Relaxed surfaces of Ba2NdAlO5 (P21)

Miller indices refer to the conventional cell with roughly a = 7.4 Å, b = 6.2 Å, c = 7.6 Å, beta = 117.8°. A slab's termination, or an adsorbate's site, needn't be the most stable one. Unless it was free, the lattice is the bulk crystal's, which may come from another functional.

A (10-1) slab (4 Al, 8 Ba, 4 Nd and 20 O atoms), relaxed in r2SCAN+rVV10 with the first 14 atoms held:
36
Lattice="6.1217 0 0 0 7.6049 0 0 0 28.3956" pbc="T T F"
Al 0.082 3.943 12.087
Ba 3.064 1.893 12.514
O 5.954 2.243 12.526
Nd 0.001 7.422 12.509
Ba 3.037 5.618 13.232
O 6.054 5.087 13.424
O 4.509 0.118 14.129
O 1.448 0.267 14.267
O 2.993 2.903 14.972
Ba 6.098 2.372 15.164
Nd 3.062 0.568 15.887
O 2.894 5.747 15.87
Ba 0.003 6.098 15.882
Al 3.143 4.047 16.308
O 0.821 3.887 8.468
O 3.274 6.242 8.826
Ba 5.898 5.958 9.076
O 3.291 1.72 9.402
Nd 2.817 4.032 9.426
Ba 5.931 1.991 9.6
Al 3.016 0.018 9.884
O 1.383 7.578 10.608
O 4.951 4.211 10.846
O 4.224 7.431 11.181
O 1.725 4.072 11.429
O 4.785 3.919 16.967
O 1.163 0.559 17.214
O 1.89 3.779 17.55
O 4.444 0.412 17.788
Al 6.076 0.368 18.512
Ba 2.87 5.999 18.796
Nd 5.878 3.958 18.969
O 0.23 6.27 18.994
Ba 2.838 2.032 19.32
O 0.213 1.748 19.57
O 3.881 4.103 19.928

A (100) slab (8 Al, 16 Ba, 8 Nd and 40 O atoms), relaxed in r2SCAN+rVV10 with the first 32 atoms held:
72
Lattice="6.1217 0 0 0 15.0328 0 0 0 28.736" pbc="T T F"
Ba 3.064 4.973 12.033
Ba 3.064 12.489 12.033
Al 3.143 1.815 12.225
Al 3.143 9.332 12.225
O 2.993 0.075 12.484
O 2.993 7.591 12.484
O 4.78 2.338 12.627
O 4.78 9.854 12.627
Ba 6.098 7.472 13.035
Ba 6.098 14.989 13.035
O 1.964 2.698 13.2
O 1.964 10.215 13.2
Nd 0.001 3.865 13.788
Nd 0.001 11.382 13.788
O 1.448 5.593 14.342
O 1.448 13.11 14.342
O 4.509 5.397 14.394
O 4.509 12.914 14.394
Nd 3.062 7.125 14.948
Nd 3.062 14.642 14.948
O 5.025 0.776 15.536
O 5.025 8.293 15.536
Ba 3.037 3.519 15.701
Ba 3.037 11.035 15.701
O 1.719 1.136 16.109
O 1.719 8.653 16.109
O 6.054 3.399 16.252
O 6.054 10.916 16.252
Al 0.082 1.659 16.511
Al 0.082 9.175 16.511
Ba 0.003 6.018 16.703
Ba 0.003 13.535 16.703
O 1.652 9.533 8.081
O 4.447 2.039 8.208
Nd 3.126 3.706 8.636
Nd 2.876 11.233 8.608
Ba 3.511 0.017 9.308
O 1.228 4.98 9.272
Ba 2.494 7.544 9.275
O 4.807 12.438 9.316
O 1.635 12.861 9.402
O 4.393 5.279 9.482
Al 5.99 5.742 10.124
Al 0.058 13.246 10.122
Ba 6.106 2.518 10.274
O 0.113 7.474 10.306
Ba 6.039 10.052 10.253
O 5.861 14.957 10.347
O 2.8 2.392 10.535
O 3.013 9.942 10.53
O 6.004 5.013 11.737
O 0.139 12.486 11.719
O 2.943 5.978 16.999
O 3.2 13.537 17.017
O 6.074 1.048 18.206
O 5.861 8.599 18.201
O 3.174 3.517 18.43
O 2.8 11.067 18.389
Ba 2.979 0.939 18.483
Ba 3.045 8.473 18.461
Al 2.929 5.248 18.612
Al 3.119 12.777 18.614
O 1.332 5.712 19.254
O 4.696 13.162 19.334
Ba 0.45 10.974 19.428
O 1.746 13.586 19.42
Ba 5.555 3.447 19.461
O 4.289 6.011 19.464
Nd 0.065 7.284 20.1
Nd 5.937 14.791 20.128
O 1.386 8.951 20.528
O 4.713 1.457 20.655

A (001) slab (8 Al, 16 Ba, 8 Nd and 40 O atoms), relaxed in r2SCAN+rVV10 with the first 32 atoms held:
72
Lattice="7.319 0 0 0 12.2433 0 0 0 28.8339" pbc="T T F"
Ba 1.641 0.024 12.044
Ba 1.641 6.145 12.044
Al 5.509 6.039 12.195
Al 5.509 12.161 12.195
O 4.231 1.097 12.509
O 4.907 4.403 12.464
O 4.231 7.219 12.509
O 4.907 10.524 12.464
Nd 3.16 3.06 13.257
Nd 3.16 9.181 13.257
O 6.729 0.167 13.457
O 6.729 6.289 13.457
Ba 6.891 3.058 13.769
Ba 6.891 9.18 13.769
O 1.899 4.674 14.318
O 1.899 10.795 14.318
O 1.852 1.613 14.516
O 1.852 7.735 14.516
Ba 4.179 6.119 15.065
Ba 4.179 12.241 15.065
O 4.341 3.228 15.376
O 4.341 9.35 15.376
Nd 0.591 -0.001 15.576
Nd 0.591 6.121 15.576
O 6.839 4.158 16.325
O 6.839 10.28 16.325
O 6.163 1.342 16.369
O 6.163 7.463 16.369
Al 5.561 2.978 16.639
Al 5.561 9.1 16.639
Ba 2.11 3.085 16.789
Ba 2.11 9.206 16.789
O 5.216 6.035 7.727
O 5.173 0.199 7.779
Ba 0.17 6.679 8.304
Ba 0.139 11.875 8.333
O 0.233 9.275 9.097
O 1.597 1.579 9.345
O 1.586 4.704 9.345
Nd 3.894 5.742 9.301
Nd 3.9 0.565 9.386
O 2.746 7.779 9.673
O 3.903 3.141 9.789
O 2.75 10.74 9.866
Al 2.142 3.139 9.959
Al 1.745 9.24 10.03
Ba 6.38 3.207 10.113
Ba 5.134 9.21 10.123
O 6.048 0.17 10.547
O 6.018 6.149 10.516
O 1.42 3.155 11.634
O 1.325 9.137 11.761
O 2.429 12.208 17.071
O 2.328 6.206 17.202
O 5.023 3.234 18.287
O 5.05 9.204 18.319
Ba 5.939 0.032 18.715
Ba 4.69 6.279 18.714
Al 2.009 0.059 18.801
Al 1.608 6.195 18.878
O 1.002 1.559 18.964
O 7.166 6.199 19.048
O 1.01 10.84 19.159
Nd 7.168 3.623 19.451
O 2.151 4.635 19.493
O 2.164 7.761 19.489
Nd 7.178 8.804 19.53
O 3.519 0.092 19.736
Ba 3.611 2.689 20.503
Ba 3.581 9.738 20.527
O 5.901 3.231 21.056
O 5.859 9.103 21.105
